Computed properties of Ta3SnPb2Se6 (P-62m)

Ta3SnPb2Se6 was derived from TaSnSe2 (P-6m2; itself a constructed crystal) by replacing 66.7% of the Sn by Pb in an ordered pattern.

How was it computed?
r2SCAN: meta-GGA DFT, gave the structure
HSE06: hybrid DFT, relaxed for itself
PBEsol: plane-wave DFT, relaxed for itself

Computing times, on virtual CPUs of a shared AMD EPYC server
Method | k-points | One run
r2SCAN | 6×6×4 | 86 s on 1 CPU
PBEsol | 6×6×4 | 62 s on 1 CPU
HSE06 | 6×6×4 | 73 s on 8 CPUs
One run is the wall time to compute the 12-atom cell from scratch, at fixed geometry with those k-points, plus any analysis of its bands, orbitals and charges, which differs between methods.

HSE06 tends to make a metal's bands too wide and its moments too large, so a GGA is often nearer to measurement. The density of states is a broadened average over interpolated bands, and can be 20% or more from the value at the Fermi level itself. The k-mesh alone can make changes of about 3% in the density of states, so its trend here is hardly resolved.

Where are the atoms?
The crystal is hexagonal (P-62m). Its primitive cell in POSCAR format:
Ta3SnPb2Se6
1.0
2.9989 0 -5.1943
2.9989 0 5.1943
0 -9.3874 0
Se Pb Sn Ta
6 2 1 3
Direct
0.6667 0.3333 0.6752
0 0 0.6752
0.3333 0.6667 0.6772
0.6667 0.3333 0.3248
0 0 0.3248
0.3333 0.6667 0.3228
0.6667 0.3333 0
0 0 0
0.3333 0.6667 0
0.0012 0.6667 0.5
0.3333 0.3346 0.5
0.6654 0.9988 0.5

What is known of its stability?
At 0 K, r2SCAN finds no imaginary vibration at the zone centre.

What does the calculation predict?
Property | r2SCAN | HSE06 | PBEsol
Formation energy (eV/atom) | −0.733 | −0.740 | −0.676
Volume per atom (Å³) | 24.37 | 24.11 | 23.53
Bulk modulus (GPa) | n/a | 62 | 65
Density of states within 0.4 eV of E_F (states/eV per atom) | 0.41 | 0.35 | 0.41
Shear modulus (GPa) | n/a | 25 | n/a

It has no band gap in r2SCAN. It has none in HSE06 either.